Relaxed surfaces of Hf2Ge (I4/mcm)

Miller indices refer to the conventional cell with roughly a = 6.6 Å, c = 5.3 Å. A slab's termination, or an adsorbate's site, needn't be the most stable one. Unless it was free, the lattice is the bulk crystal's, which may come from another functional.

A (112) slab with OH added as an adsorbate (Ge16HHf32O), relaxed in r2SCAN with the first 24 atoms held:
50
Lattice="-10.7303 0 0 -5.3652 -9.3425 0 0 0 23.3192" pbc="T T F"
Hf -14.048 -7.007 6.52
Hf -8.683 -7.007 6.52
Ge -10.029 -4.671 6.683
Ge -4.663 -4.671 6.683
Ge -10.029 0 6.683
Ge -4.663 0 6.683
Hf -12.72 -3.916 7.065
Hf -7.354 -3.916 7.065
Hf -7.354 -0.755 7.065
Hf -1.989 -0.755 7.065
Hf -11.44 -7.007 7.79
Hf -6.075 -7.007 7.79
Hf -9.999 -2.336 8.286
Hf -4.634 -2.336 8.286
Hf -14.028 -8.457 9.225
Hf -8.663 -8.457 9.225
Hf -8.663 -5.557 9.225
Hf -3.298 -5.557 9.225
Ge -11.336 -4.671 9.309
Ge -5.971 -4.671 9.309
Ge -5.971 0 9.309
Ge -0.606 0 9.309
Hf -7.439 -2.336 9.856
Hf -2.074 -2.336 9.856
Hf -5.909 -7.007 10.945
Hf -11.262 -7.007 10.98
Ge -12.707 -4.667 11.529
Ge -7.358 -4.658 11.507
Ge -7.341 -0.004 11.529
Ge -1.993 -0.013 11.507
Hf -10.031 -3.772 11.586
Hf -4.663 -3.793 11.589
Hf -10.028 -0.878 11.589
Hf -4.666 -0.899 11.586
Hf -14.1 -7.007 12.429
Hf -8.68 -7.007 12.441
Hf -7.252 -2.33 13.025
Hf -1.887 -2.341 13.025
Hf -5.97 -8.575 13.744
Hf -5.97 -5.439 13.744
Hf -11.331 -8.551 13.832
Hf -11.331 -5.463 13.832
Ge -8.651 -4.653 14.085
Ge -3.305 -4.666 14.095
Ge -8.67 -0.005 14.095
Ge -3.286 -0.018 14.084
Hf -10.01 -2.332 14.298
Hf -4.644 -2.339 14.298
O -11.508 -7.007 15.282
H -12.286 -7.007 15.851

A (211) slab with OH added as an adsorbate (Ge16HHf32O), relaxed in r2SCAN with the first 24 atoms held:
50
Lattice="-3.8942 8.3268 0 -10.7303 0 0 0 0 24.0229" pbc="T T F"
Ge -13.794 7.248 6.157
Ge -8.428 7.248 6.157
Hf -11.298 3.646 6.678
Hf -5.933 3.646 6.678
Hf -8.691 1.474 6.9
Hf -3.326 1.474 6.9
Hf -11.249 6.856 7.011
Hf -5.884 6.856 7.011
Hf -8.681 4.766 7.344
Hf -3.316 4.766 7.344
Ge -5.977 0.895 7.352
Ge -0.612 0.895 7.352
Ge -7.308 2.831 8.888
Ge -1.943 2.831 8.888
Hf -13.845 7.391 9.065
Hf -8.48 7.391 9.065
Hf -11.279 5.235 9.401
Hf -5.914 5.235 9.401
Hf -10.005 2.355 9.532
Hf -4.64 2.355 9.532
Hf -7.408 0.219 9.795
Hf -2.043 0.219 9.795
Ge -8.605 4.741 10.145
Ge -3.24 4.741 10.145
Ge -9.906 6.666 11.393
Ge -4.556 6.669 11.377
Hf -7.219 2.86 11.723
Hf -1.853 2.862 11.721
Hf -9.989 0.729 11.983
Hf -4.625 0.741 11.984
Hf -12.605 6.178 12.117
Hf -7.243 6.165 12.142
Hf -4.674 4.025 12.444
Hf -10.04 4.025 12.483
Ge -7.318 0.247 12.63
Ge -1.953 0.253 12.617
Ge -8.649 2.185 14.165
Ge -3.291 2.213 14.173
Hf -9.863 6.641 14.208
Hf -4.451 6.66 14.161
Hf -12.655 4.582 14.501
Hf -11.319 1.584 14.618
Hf -5.943 1.597 14.612
Hf -7.335 4.588 14.608
Hf -12.584 7.782 14.839
Hf -7.242 7.834 14.829
Ge -4.744 4.155 15.325
Ge -10.176 4.036 15.378
O -8.029 6.251 15.91
H -8.434 6.091 16.77
